Relaxed point defects in ScGa3N4 (Pmn21)

Each is one defect in a periodic cell, named by the atoms that it adds and removes. Nearby atoms may have rearranged, and its site needn't be the most stable one. Unless it was free, the lattice is the bulk crystal's, which may come from another functional.

N in place of one Sc atom (Ga24N33Sc7, charge +1, atomic moments summing to 0.8 μB), loosely relaxed in r2SCAN:
64
Lattice="6.5426 5.6684 -5.2141 6.5426 -5.6684 -5.2141 -6.5426 5.6684 -5.2141" pbc="T T T"
N 4.868 3.622 -13.657
N 8.224 3.684 -13.69
Sc 6.536 4.736 -13.058
Ga 3.27 4.607 -13.008
N 4.98 1.915 -11.068
N 8.165 1.948 -11.072
N 1.539 2.011 -11.042
N 3.216 4.561 -11.036
N 1.516 7.571 -11.044
N 6.511 4.766 -10.929
Ga 6.581 1.047 -10.498
Sc 3.291 6.601 -10.547
Sc 3.232 0.955 -10.443
Sc 9.866 0.97 -10.363
Ga 4.878 3.75 -10.409
Ga 1.518 3.843 -10.363
Ga 8.172 3.778 -10.42
Ga 0.009 6.552 -10.365
Ga 1.618 9.413 -10.43
N 4.851 -1.848 -8.607
N 8.231 -1.907 -8.549
N 6.516 1.033 -8.542
N -0.017 1.081 -8.494
N -1.814 3.702 -8.511
N 4.735 3.723 -8.453
N 8.199 3.709 -8.466
N 3.337 6.618 -8.415
N 3.189 0.994 -8.322
N 1.425 4.118 -8.263
N 0.15 6.325 -8.266
N 9.816 0.863 -8.24
Ga 3.246 -0.977 -7.855
Sc 6.503 4.739 -7.865
Sc 6.537 -0.926 -7.841
Ga 4.885 1.894 -7.801
Ga 8.15 1.88 -7.804
Ga -1.627 1.96 -7.827
Ga 1.521 1.987 -7.779
Ga 3.281 4.79 -7.766
Ga -1.652 7.441 -7.771
Ga 1.751 7.541 -7.784
N 0.342 4.958 -7.679
N 0.155 4.858 -6.21
N 4.977 -3.704 -5.922
N 3.254 -1.052 -5.909
N -1.525 1.963 -5.886
N 1.557 1.964 -5.866
N -3.303 4.628 -5.878
N 6.487 -0.92 -5.77
N 5.022 1.897 -5.817
N 3.334 4.65 -5.833
N 6.546 4.768 -5.735
Ga -1.636 3.794 -5.374
Sc 3.263 0.926 -5.256
Ga 1.697 3.784 -5.285
Ga 6.525 -4.648 -5.236
Ga 4.882 -1.897 -5.174
Ga 0.004 1.015 -5.193
Ga 4.945 3.738 -5.189
N 0.017 1.081 -3.247
N 3.243 0.898 -3.127
Ga -1.613 1.976 -2.656
Ga 3.252 -1.014 -2.62
Ga 1.635 1.943 -2.598

N in place of one Sc atom (Ga24N33Sc7, charge -1, atomic moments summing to 0.7 μB), loosely relaxed in r2SCAN:
64
Lattice="6.5426 5.6684 -5.2141 6.5426 -5.6684 -5.2141 -6.5426 5.6684 -5.2141" pbc="T T T"
N 4.919 3.615 -13.679
N 8.186 3.697 -13.69
Ga 3.324 4.599 -13.014
Sc 6.536 4.742 -13.021
N 5.013 1.894 -11.108
N 8.109 1.922 -11.091
N 3.273 4.573 -11.069
N 1.564 7.587 -11.065
N 1.567 1.947 -11.03
N 6.523 4.76 -10.895
Ga 1.531 3.838 -10.525
Sc 3.289 6.585 -10.482
Sc 3.276 0.924 -10.444
Sc 9.824 0.929 -10.418
Ga 6.559 0.98 -10.395
Ga 4.892 3.72 -10.423
Ga 8.174 3.747 -10.402
Ga 1.61 9.42 -10.435
N 4.709 -1.947 -8.46
N -0.008 1.069 -8.476
N -1.773 3.692 -8.536
N 4.739 3.729 -8.47
N 8.231 3.731 -8.458
N 1.494 4.129 -8.534
N 0.223 6.355 -8.524
N 8.348 -2 -8.442
N 6.521 1.169 -8.432
N 3.332 6.597 -8.359
N 9.821 0.85 -8.307
N 3.19 0.994 -8.32
Sc 6.526 -0.937 -8.141
Sc 6.511 4.732 -7.899
N 0.53 5.049 -7.889
Ga 3.204 -0.982 -7.802
Ga 4.875 1.916 -7.778
Ga 8.188 1.903 -7.798
Ga -1.635 1.968 -7.836
Ga 1.518 2.059 -7.829
Ga -3.224 4.629 -7.83
Ga 3.244 4.745 -7.802
Ga -1.568 7.401 -7.831
Ga 1.708 7.533 -7.818
N 4.977 -3.752 -5.865
N 3.23 -1.046 -5.866
N 6.484 -0.944 -5.94
N -1.566 1.942 -5.876
N 1.534 1.983 -5.899
N -3.298 4.605 -5.86
N 3.273 4.594 -5.858
N 4.998 1.9 -5.818
N 6.53 4.757 -5.768
Sc 3.239 0.939 -5.254
Ga 6.569 0.863 -5.303
Ga 6.534 -4.675 -5.21
Ga 4.917 -1.893 -5.201
Ga -0.009 1.03 -5.203
Ga 4.925 3.737 -5.204
Ga -1.653 3.766 -5.213
Ga 1.621 3.78 -5.181
N -0.016 4.749 -5.159
N 0.023 1.089 -3.247
N 3.29 0.866 -3.131
Ga -1.627 1.94 -2.581
Ga 1.682 1.89 -2.566

N in place of one Sc atom (Ga24N33Sc7, charge -3, atomic moments summing to 0.7 μB), loosely relaxed in r2SCAN:
64
Lattice="6.5426 5.6684 -5.2141 6.5426 -5.6684 -5.2141 -6.5426 5.6684 -5.2141" pbc="T T T"
N 4.8 3.714 -13.651
N 8.246 3.764 -13.674
Sc 6.499 4.621 -12.971
N 1.52 1.903 -11.096
N 4.952 1.966 -11.075
N 8.104 1.953 -11.098
N 3.205 4.582 -11.062
N 1.519 7.629 -11.059
N 6.493 4.753 -10.85
Sc 3.247 6.612 -10.56
Sc 3.251 0.925 -10.504
Ga 1.504 3.77 -10.491
Ga 6.523 1.045 -10.438
Ga 4.822 3.764 -10.381
Ga 8.181 3.769 -10.41
Ga -0.036 6.628 -10.393
Ga 1.62 9.438 -10.401
Sc 9.825 1.05 -10.299
N 8.296 -2.001 -8.575
N 1.4 3.39 -8.613
N 4.787 -1.926 -8.465
N -0.128 0.866 -8.494
N 6.49 1.231 -8.463
N -1.782 3.66 -8.536
N 8.249 3.76 -8.471
N -0.012 6.854 -8.523
N 3.251 0.881 -8.381
N 4.723 3.789 -8.438
N 3.318 6.712 -8.437
Sc 6.566 -0.887 -8.184
N 9.755 0.903 -8.196
Sc 6.525 4.729 -7.904
Ga 1.604 7.535 -7.856
Ga 3.269 -1.003 -7.798
Ga 9.759 -1.04 -7.83
Ga 1.52 1.673 -7.845
Ga 4.826 1.949 -7.791
Ga -1.618 1.952 -7.816
Ga 8.128 1.954 -7.771
Ga -3.204 4.64 -7.83
Ga -1.613 7.517 -7.824
Ga 3.38 4.955 -7.677
N 1.648 4.26 -7.611
N 4.983 -3.716 -5.876
N 3.257 -1.035 -5.854
N 6.513 -0.87 -5.913
N 1.537 1.868 -5.918
N -1.549 1.958 -5.869
N 4.926 1.959 -5.857
N -3.287 4.591 -5.871
N 6.549 4.733 -5.789
N 3.4 4.782 -5.727
Ga 1.587 3.844 -5.575
Ga 6.503 -4.716 -5.233
Ga 4.968 -1.858 -5.187
Sc 3.246 0.947 -5.199
Ga -0.022 1.016 -5.182
Ga -1.635 3.789 -5.22
Ga 4.931 3.774 -5.158
N -0.042 4.823 -5.24
N -0.014 1.072 -3.243
N 3.262 0.886 -3.09
Ga 1.637 1.92 -2.618
Ga -1.631 1.972 -2.596

N in place of one Ga atom (Ga23N33Sc8, charge +2), loosely relaxed in r2SCAN:
64
Lattice="6.5426 5.6684 -5.2141 6.5426 -5.6684 -5.2141 -6.5426 5.6684 -5.2141" pbc="T T T"
N 4.795 3.682 -13.67
N 8.27 3.683 -13.671
Sc 6.532 4.775 -13.518
N 6.532 4.74 -11.177
N 3.26 4.576 -11.075
N 1.614 7.496 -11.086
N 4.943 1.893 -11.026
N 8.119 1.893 -11.026
N 1.168 1.926 -10.912
Sc 3.179 0.901 -10.537
Sc 9.884 0.901 -10.54
Ga 4.963 3.758 -10.45
Ga 6.531 0.982 -10.385
Ga 8.102 3.758 -10.448
Ga 1.617 3.921 -10.369
Sc 3.315 6.573 -10.372
Ga -0.01 6.684 -10.414
Ga 1.65 9.321 -10.409
N -0.011 1.707 -10.282
N -0.011 1.398 -8.97
N 4.834 -1.973 -8.455
N 8.23 -1.972 -8.453
N 6.532 1.058 -8.451
N 4.869 3.735 -8.469
N 8.195 3.735 -8.468
N -1.75 3.795 -8.458
N 1.729 3.792 -8.461
N -0.01 6.725 -8.453
N 3.255 0.874 -8.429
N 9.81 0.876 -8.431
N 3.337 6.596 -8.175
Sc 6.531 -0.917 -7.871
Ga -1.767 1.967 -7.879
Ga 1.748 1.966 -7.877
Ga 3.26 -1.021 -7.82
Ga 9.805 -1.019 -7.821
Ga 4.887 1.886 -7.838
Ga 8.177 1.884 -7.839
Ga 3.323 4.655 -7.775
Sc -0.01 4.755 -7.783
Ga -1.643 7.57 -7.751
Ga 1.621 7.571 -7.751
Sc 6.532 4.702 -7.627
N -1.557 1.9 -5.955
N 1.536 1.901 -5.954
N 3.262 -1.094 -5.861
N 4.909 1.828 -5.871
N -3.279 4.563 -5.83
N 3.257 4.562 -5.831
N 5.35 -3.737 -5.696
N 6.532 -0.892 -5.733
N -0.011 4.738 -5.683
N 6.531 4.584 -5.53
Ga -0.01 0.903 -5.302
Ga 4.905 -1.749 -5.153
Sc 3.207 0.904 -5.158
Ga -1.632 3.728 -5.209
Ga 1.61 3.728 -5.207
Ga 4.869 3.652 -5.193
N -0.011 0.97 -3.315
N 3.184 0.929 -2.963
Ga 3.198 -1.012 -2.56
Ga -1.538 1.893 -2.632
Ga 1.515 1.894 -2.63

N in place of one Ga atom (Ga23N33Sc8, charge -2), loosely relaxed in r2SCAN:
64
Lattice="6.5426 5.6684 -5.2141 6.5426 -5.6684 -5.2141 -6.5426 5.6684 -5.2141" pbc="T T T"
N 8.214 3.739 -13.671
N 4.851 3.793 -13.632
Sc 6.59 4.902 -13.1
N 1.542 1.96 -11.236
N 4.888 1.935 -11.058
N 8.055 1.944 -11.083
N 3.221 4.643 -11.065
N 1.6 7.618 -11.054
N 6.502 4.753 -10.977
Ga 1.524 3.762 -10.578
Sc 9.761 0.899 -10.491
Ga 4.864 3.763 -10.454
Ga 6.472 1.041 -10.39
Ga 8.134 3.763 -10.402
Sc 3.281 6.602 -10.39
Ga -0.004 6.677 -10.421
Ga 1.623 9.458 -10.415
Sc 3.156 1.031 -10.112
N 0.301 1.301 -8.564
N 1.541 3.432 -8.57
N 6.761 1.19 -8.475
N 1.622 1.98 -8.458
N 4.764 3.682 -8.492
N -1.709 3.794 -8.456
N -0.027 6.708 -8.463
N 8.161 -1.81 -8.409
N 4.189 0.384 -8.428
N 9.959 0.938 -8.375
N 8.291 3.787 -8.449
N 3.153 6.411 -8.275
Sc 6.28 -0.812 -7.978
Ga 3.33 -1.162 -7.784
Ga 9.781 -0.96 -7.802
Ga 5.072 1.897 -7.774
Ga -1.512 1.971 -7.826
Ga 8.347 1.953 -7.803
Ga 3.142 4.45 -7.805
Sc 0.016 4.7 -7.807
Sc 6.51 4.651 -7.806
Ga -3.271 4.789 -7.784
Ga -1.678 7.587 -7.795
Ga 1.583 7.563 -7.802
N 3.214 -1.106 -5.853
N -1.577 1.934 -5.893
N 3.213 4.551 -5.855
N 4.925 -3.745 -5.839
N 6.443 -0.86 -5.826
N 5.023 2.007 -5.844
N -3.325 4.705 -5.827
N -0.075 4.789 -5.678
N 6.51 4.783 -5.683
N 1.528 1.932 -5.509
Sc 3.231 0.965 -5.372
Ga 6.57 -4.606 -5.301
Ga 4.868 -1.89 -5.203
Ga -0.029 0.989 -5.17
Ga -1.719 3.771 -5.198
Ga 4.878 3.785 -5.151
Ga 1.554 3.757 -5.139
N -1.776 3.435 -3.296
N -0.045 0.924 -3.206
N 3.295 0.952 -3.22
Ga 1.622 1.93 -2.743
Ga -1.682 1.724 -2.566

N in place of one Ga atom (Ga23N33Sc8, charge -4), loosely relaxed in r2SCAN:
64
Lattice="6.5426 5.6684 -5.2141 6.5426 -5.6684 -5.2141 -6.5426 5.6684 -5.2141" pbc="T T T"
N 8.296 3.576 -13.708
N 4.853 3.785 -13.655
Sc 6.72 4.828 -13.054
Ga 3.277 4.727 -13.031
N 1.515 2.02 -11.157
N 8.051 1.93 -11.081
N 3.254 4.668 -11.093
N 1.59 7.602 -11.052
N 4.854 1.939 -11.049
N 6.521 4.766 -10.869
Sc 9.783 0.937 -10.474
Ga 1.554 3.826 -10.47
Ga 6.442 1.068 -10.384
Ga 4.853 3.761 -10.442
Ga 8.153 3.751 -10.391
Sc 3.284 6.611 -10.384
Ga -0.013 6.673 -10.402
Ga 1.617 9.464 -10.41
Sc 3.017 0.951 -10.003
N -0.092 1.047 -8.671
N 1.366 0.67 -8.552
N 1.62 3.967 -8.588
N 6.744 1.247 -8.477
N 4.78 3.716 -8.479
N -1.724 3.789 -8.475
N 8.188 -1.794 -8.411
N 4.211 0.412 -8.393
N 9.909 0.963 -8.365
N 8.316 3.785 -8.446
N -0.053 6.72 -8.449
N 3.276 6.504 -8.28
Sc 6.295 -0.764 -7.992
Sc 6.533 4.7 -7.913
Ga 3.281 -1.129 -7.802
Ga 5.068 1.943 -7.761
Ga -1.547 1.957 -7.817
Ga 8.331 1.962 -7.785
Ga 3.191 4.584 -7.809
Sc 0.008 4.717 -7.767
Ga -3.257 4.796 -7.789
Ga 1.62 7.492 -7.811
Ga -1.687 7.609 -7.786
N 4.917 -3.708 -5.875
N 3.213 -1.101 -5.857
N -1.567 1.949 -5.874
N 6.447 -0.845 -5.846
N 5.011 2.014 -5.831
N 3.245 4.608 -5.843
N -3.315 4.692 -5.833
N 6.526 4.753 -5.806
N 1.551 1.984 -5.633
N -0.056 4.811 -5.616
Sc 3.223 0.974 -5.393
Ga 6.533 -4.647 -5.339
Ga 4.887 -1.875 -5.215
Ga 0.018 1.033 -5.177
Ga -1.704 3.789 -5.182
Ga 4.907 3.811 -5.158
Ga 1.594 3.783 -5.14
N -1.739 3.518 -3.289
N 0.012 1.016 -3.206
N 3.27 0.971 -3.221
Ga 1.649 1.985 -2.651
Ga -1.64 1.811 -2.583

N in place of one Ga atom (Ga23N33Sc8, charge +3, atomic moments summing to 0.7 μB), loosely relaxed in r2SCAN:
64
Lattice="6.5426 5.6684 -5.2141 6.5426 -5.6684 -5.2141 -6.5426 5.6684 -5.2141" pbc="T T T"
N 4.834 3.725 -13.647
N 8.23 3.726 -13.648
Sc 6.532 4.8 -13.218
N 3.247 4.575 -11.077
N 6.532 4.736 -11.076
N 1.599 7.535 -11.073
N 4.952 1.896 -11.04
N 8.112 1.896 -11.041
N 1.17 1.892 -10.912
Sc 3.199 0.915 -10.526
Sc 9.864 0.914 -10.526
Ga 6.532 0.989 -10.381
Ga 4.921 3.738 -10.442
Ga 8.143 3.738 -10.444
Ga 1.603 3.916 -10.373
Sc 3.308 6.574 -10.381
Ga -0.01 6.679 -10.411
Ga 1.701 9.334 -10.368
N -0.011 1.648 -10.295
N -0.011 1.307 -8.978
N 4.821 -1.972 -8.457
N 8.243 -1.972 -8.457
N 4.83 3.724 -8.484
N 8.235 3.724 -8.485
N -1.731 3.786 -8.465
N 1.711 3.785 -8.466
N -0.01 6.727 -8.458
N 3.263 0.879 -8.42
N 9.8 0.88 -8.42
N 6.532 1.075 -8.444
N 3.328 6.601 -8.191
Sc 6.532 -0.915 -7.898
Ga -1.771 1.965 -7.886
Ga 1.746 1.963 -7.888
Ga 3.267 -1.009 -7.818
Ga 9.797 -1.008 -7.817
Ga 4.886 1.89 -7.83
Ga 8.177 1.89 -7.829
Ga 3.305 4.661 -7.778
Sc 6.533 4.699 -7.844
Sc -0.01 4.76 -7.767
Ga -1.638 7.572 -7.762
Ga 1.617 7.573 -7.763
N -1.562 1.899 -5.961
N 1.541 1.899 -5.962
N 3.274 -1.093 -5.863
N 4.923 1.867 -5.859
N 6.532 -0.893 -5.758
N -3.273 4.579 -5.831
N 3.251 4.578 -5.83
N 5.351 -3.778 -5.698
N 6.531 4.421 -5.724
N -0.011 4.741 -5.666
Ga -0.01 0.947 -5.289
Ga 4.918 -1.75 -5.157
Sc 3.213 0.906 -5.168
Ga -1.63 3.729 -5.208
Ga 1.608 3.729 -5.207
Ga 4.819 3.664 -5.152
N -0.01 1.009 -3.323
N 3.193 0.933 -2.978
Ga 3.218 -1.006 -2.565
Ga -1.551 1.9 -2.627
Ga 1.53 1.901 -2.628

N in place of one Ga atom (Ga23N33Sc8, charge +1, atomic moments summing to 0.8 μB), loosely relaxed in r2SCAN:
64
Lattice="6.5426 5.6684 -5.2141 6.5426 -5.6684 -5.2141 -6.5426 5.6684 -5.2141" pbc="T T T"
N 4.789 3.691 -13.676
N 8.276 3.69 -13.676
Sc 6.532 4.792 -13.515
N 6.532 4.746 -11.17
N 3.26 4.584 -11.074
N 1.613 7.497 -11.087
N 4.94 1.898 -11.029
N 8.123 1.899 -11.027
N 1.21 1.948 -10.912
Sc 3.161 0.904 -10.529
Sc 9.903 0.904 -10.529
Ga 4.956 3.764 -10.454
Ga 8.108 3.765 -10.452
Ga 6.532 0.985 -10.39
Ga 1.608 3.874 -10.386
Sc 3.315 6.573 -10.377
Ga -0.01 6.679 -10.417
Ga 1.651 9.322 -10.413
N -0.01 1.652 -10.293
N -0.01 1.325 -8.925
N 6.532 1.06 -8.453
N 4.866 3.737 -8.472
N 8.199 3.737 -8.47
N -1.745 3.799 -8.46
N 1.725 3.802 -8.461
N -0.01 6.741 -8.453
N 4.837 -1.976 -8.449
N 8.227 -1.976 -8.449
N 3.248 0.884 -8.422
N 9.815 0.884 -8.422
N 3.331 6.598 -8.189
Sc 6.532 -0.919 -7.857
Ga -1.715 1.96 -7.894
Ga 1.694 1.963 -7.895
Ga 3.262 -1.013 -7.818
Ga 9.802 -1.013 -7.819
Ga 4.879 1.887 -7.84
Ga 8.184 1.887 -7.839
Ga 3.314 4.658 -7.78
Sc -0.011 4.762 -7.8
Ga -1.648 7.578 -7.756
Ga 1.627 7.578 -7.754
Sc 6.532 4.705 -7.635
N -1.556 1.903 -5.952
N 1.534 1.903 -5.953
N 3.26 -1.084 -5.859
N 4.91 1.829 -5.874
N -3.278 4.563 -5.832
N 3.257 4.563 -5.833
N 5.311 -3.721 -5.698
N 6.531 -0.88 -5.731
N -0.011 4.74 -5.692
N 6.532 4.564 -5.554
Ga -0.01 0.913 -5.287
Ga 4.911 -1.795 -5.17
Sc 3.206 0.905 -5.164
Ga -1.631 3.726 -5.206
Ga 1.61 3.727 -5.205
Ga 4.87 3.654 -5.198
N -0.01 0.978 -3.304
N 3.19 0.929 -2.976
Ga 3.21 -1.01 -2.565
Ga -1.539 1.887 -2.582
Ga 1.517 1.888 -2.583

N in place of one Ga atom (Ga23N33Sc8, charge -1, atomic moments summing to 0.7 μB), loosely relaxed in r2SCAN:
64
Lattice="6.5426 5.6684 -5.2141 6.5426 -5.6684 -5.2141 -6.5426 5.6684 -5.2141" pbc="T T T"
N 8.211 3.739 -13.665
N 4.853 3.798 -13.63
Sc 6.589 4.891 -13.101
N 1.565 1.947 -11.189
N 4.918 1.927 -11.069
N 8.07 1.942 -11.08
N 3.219 4.631 -11.057
N 6.504 4.751 -10.989
N 1.607 7.617 -11.049
Ga 1.532 3.766 -10.602
Sc 9.767 0.895 -10.49
Ga 4.874 3.757 -10.454
Ga 6.499 1.037 -10.385
Ga 8.136 3.762 -10.404
Sc 3.288 6.598 -10.391
Ga 0.008 6.675 -10.42
Ga 1.63 9.452 -10.408
Sc 3.234 0.98 -10.179
N 6.75 1.173 -8.467
N 0.244 1.363 -8.541
N 1.491 2.046 -8.469
N 1.487 3.462 -8.543
N 4.768 3.681 -8.494
N -1.731 3.815 -8.459
N -0.025 6.709 -8.462
N 8.164 -1.841 -8.41
N 4.114 0.424 -8.418
N 9.945 0.935 -8.369
N 8.272 3.783 -8.448
N 3.163 6.413 -8.274
Sc 6.299 -0.826 -7.98
Ga 3.325 -1.158 -7.777
Ga 9.779 -0.965 -7.801
Ga 5.07 1.895 -7.772
Ga -1.572 2.005 -7.815
Ga 8.331 1.95 -7.798
Ga 3.165 4.464 -7.8
Sc -0.04 4.734 -7.77
Sc 6.508 4.66 -7.801
Ga -3.294 4.79 -7.796
Ga -1.67 7.593 -7.805
Ga 1.589 7.562 -7.798
N -1.565 1.924 -5.89
N 3.214 4.547 -5.855
N 4.941 -3.75 -5.835
N 3.222 -1.111 -5.848
N 6.462 -0.873 -5.814
N 5.035 2.003 -5.842
N -3.312 4.683 -5.839
N 1.55 1.92 -5.66
N -0.064 4.778 -5.655
N 6.517 4.792 -5.662
Sc 3.253 0.953 -5.365
Ga 6.57 -4.617 -5.317
Ga 4.872 -1.893 -5.204
Ga 0.004 0.989 -5.187
Ga -1.709 3.752 -5.193
Ga 1.566 3.723 -5.147
Ga 4.879 3.779 -5.15
N -1.776 3.448 -3.288
N -0.019 0.939 -3.216
N 3.284 0.963 -3.214
Ga 1.632 1.922 -2.698
Ga -1.67 1.731 -2.571

N in place of one Ga atom (Ga23N33Sc8, charge -3, atomic moments summing to 0.7 μB), loosely relaxed in r2SCAN:
64
Lattice="6.5426 5.6684 -5.2141 6.5426 -5.6684 -5.2141 -6.5426 5.6684 -5.2141" pbc="T T T"
N 8.258 3.65 -13.698
N 4.856 3.79 -13.649
Sc 6.654 4.802 -12.965
N 4.866 1.932 -11.052
N 8.048 1.942 -11.092
N 1.54 2.008 -11.149
N 3.254 4.657 -11.092
N 1.598 7.606 -11.049
N 6.517 4.758 -10.837
Sc 9.771 0.934 -10.488
Ga 1.561 3.82 -10.456
Ga 6.461 1.059 -10.39
Ga 8.165 3.746 -10.378
Ga 4.845 3.753 -10.422
Sc 3.286 6.6 -10.386
Ga -0.006 6.67 -10.403
Ga 1.616 9.456 -10.421
Sc 3.109 0.949 -10.099
N -0.064 1.071 -8.683
N 1.625 3.94 -8.574
N 1.274 0.724 -8.489
N 6.724 1.227 -8.476
N 4.782 3.722 -8.47
N -1.711 3.763 -8.473
N -0.042 6.727 -8.452
N 8.19 -1.814 -8.423
N 4.095 0.478 -8.371
N 9.889 0.948 -8.373
N 8.316 3.776 -8.439
N 3.265 6.524 -8.282
Sc 6.327 -0.785 -7.989
Sc 6.536 4.705 -7.918
Ga 3.294 -1.126 -7.792
Ga 9.808 -0.953 -7.817
Ga -1.601 1.939 -7.817
Ga 5.059 1.947 -7.755
Ga 8.311 1.953 -7.786
Ga 3.19 4.592 -7.806
Sc 0.015 4.721 -7.773
Ga -3.25 4.78 -7.799
Ga 1.615 7.526 -7.823
Ga -1.678 7.603 -7.798
N 4.916 -3.709 -5.877
N -1.558 1.937 -5.883
N 3.22 -1.106 -5.849
N 6.458 -0.852 -5.845
N 5.029 2.022 -5.825
N 3.251 4.606 -5.841
N -3.302 4.685 -5.839
N 6.538 4.776 -5.8
N 1.56 1.961 -5.669
N -0.046 4.802 -5.621
Ga 6.53 -4.623 -5.393
Sc 3.246 0.97 -5.397
Ga 4.894 -1.876 -5.213
Ga 0.026 1.034 -5.165
Ga -1.689 3.778 -5.192
Ga 1.603 3.763 -5.158
Ga 4.918 3.819 -5.159
N -1.742 3.536 -3.293
N 0.012 1.028 -3.2
N 3.279 0.962 -3.218
Ga 1.66 1.977 -2.652
Ga -1.646 1.822 -2.591

Sc in place of one N atom (Ga24N31Sc9, charge +2, atomic moments summing to 1.5 μB), loosely relaxed in r2SCAN:
64
Lattice="6.5426 5.6684 -5.2141 6.5426 -5.6684 -5.2141 -6.5426 5.6684 -5.2141" pbc="T T T"
Sc 6.547 5.263 -13.664
N 4.895 3.75 -13.648
N 8.196 3.751 -13.645
Ga 3.279 4.683 -13.028
Sc 6.551 3.128 -12.21
N 5.014 2.023 -11.151
N 8.084 2.021 -11.15
N 1.583 2.038 -11.146
N 3.267 4.636 -11.089
N 1.54 7.685 -11.061
N 6.546 4.801 -11.032
Sc 3.302 6.656 -10.636
Sc 3.259 1.013 -10.428
Ga 6.546 0.967 -10.39
Sc 9.828 1.013 -10.398
Ga 1.634 3.843 -10.429
Ga -0.001 6.739 -10.406
Ga 1.66 9.481 -10.407
Ga 4.832 3.882 -10.319
Ga 8.262 3.884 -10.322
N 4.823 -1.896 -8.502
N 8.267 -1.899 -8.506
N 6.542 1.088 -8.473
N -1.717 3.77 -8.493
N 1.72 3.773 -8.487
N 3.386 6.536 -8.48
N 4.872 3.779 -8.422
N 8.216 3.78 -8.426
N 0.002 6.844 -8.424
N 3.33 0.939 -8.322
N 9.753 0.937 -8.284
Ga -1.862 7.489 -7.984
Ga 1.872 7.484 -7.995
Ga -1.583 1.909 -7.875
Ga 1.6 1.911 -7.874
Sc 0.001 4.773 -7.884
Ga 3.268 -0.973 -7.818
Sc 6.545 -0.911 -7.843
Ga 4.932 1.945 -7.8
Ga 8.143 1.95 -7.795
Ga -3.274 4.671 -7.799
Ga 3.279 4.683 -7.804
Sc 6.544 4.817 -7.725
N 4.944 -3.632 -5.939
N 3.28 -1.016 -5.878
N -1.531 2.015 -5.908
N 1.546 2.012 -5.907
N -3.273 4.69 -5.852
N 3.276 4.7 -5.853
N 4.993 2.012 -5.849
N 0.001 4.808 -5.765
N 6.544 -0.822 -5.711
N 6.544 4.888 -5.563
Sc 3.242 0.989 -5.377
Ga 0.004 1.047 -5.261
Ga 6.534 -4.423 -5.219
Ga 4.909 -1.824 -5.222
Ga -1.626 3.816 -5.231
Ga 1.63 3.817 -5.236
Ga 4.885 3.813 -5.197
N 0 1.069 -3.299
N 3.16 0.868 -3.232
Ga -1.609 1.948 -2.667
Ga 1.601 1.952 -2.657

Sc in place of one N atom (Ga24N31Sc9, charge +4), loosely relaxed in r2SCAN:
64
Lattice="6.5426 5.6684 -5.2141 6.5426 -5.6684 -5.2141 -6.5426 5.6684 -5.2141" pbc="T T T"
N 8.154 3.743 -13.681
N 4.812 3.797 -13.688
Sc 6.49 4.805 -13.017
N 8.073 1.993 -11.102
N 3.241 4.659 -11.105
N 1.647 7.681 -11.125
N 1.529 1.932 -11.011
N 4.955 2 -11.035
N 6.559 4.875 -10.903
Sc 9.713 0.827 -10.533
Ga 1.577 3.847 -10.525
Sc 3.316 6.635 -10.456
Sc 3.27 0.981 -10.4
Ga 6.53 1.091 -10.375
Ga 4.879 3.845 -10.42
Ga 8.171 3.824 -10.414
Ga 1.565 9.482 -10.414
N -0.143 1.092 -8.559
N 1.635 3.827 -8.554
N 4.729 -1.935 -8.455
N 4.776 3.759 -8.487
N 8.223 3.759 -8.486
N -1.727 3.881 -8.537
N -0.13 6.667 -8.529
N 8.245 -1.933 -8.429
N 9.777 0.952 -8.422
N 6.514 1.129 -8.436
Ga 1.446 2.003 -8.285
N 3.187 6.558 -8.335
N 3.123 0.992 -8.16
Sc 6.489 -0.914 -7.997
Ga 8.192 1.946 -7.865
Ga -1.73 1.976 -7.875
Sc 6.499 4.787 -7.943
Ga 3.185 -1.056 -7.812
Ga 9.785 -0.936 -7.837
Ga 4.941 1.991 -7.813
Ga 3.223 4.657 -7.836
Ga 1.567 7.578 -7.835
Ga -3.412 4.665 -7.7
Ga -1.689 7.736 -7.711
Sc 0.047 4.714 -7.62
Sc 2.92 1.172 -6.005
N 4.901 -3.853 -5.935
N -1.553 2.029 -5.934
N 3.172 4.418 -5.895
N 3.31 -0.912 -5.822
N 6.452 -0.877 -5.825
N 4.913 1.82 -5.821
N -3.326 4.676 -5.804
N 6.471 4.707 -5.804
N -0.038 4.803 -5.539
Ga 4.921 -2.099 -5.388
Ga 6.719 1.053 -5.389
Ga 6.469 -4.756 -5.3
Ga 0.035 1.172 -5.228
Ga 4.869 3.723 -5.194
Ga -1.711 3.793 -5.177
Ga 1.54 3.664 -5.136
Sc 4.685 0.128 -4.283
N -0.034 1.142 -3.276
N 3.235 0.946 -3.149
Ga -1.713 1.885 -2.66
Ga 1.608 1.926 -2.573
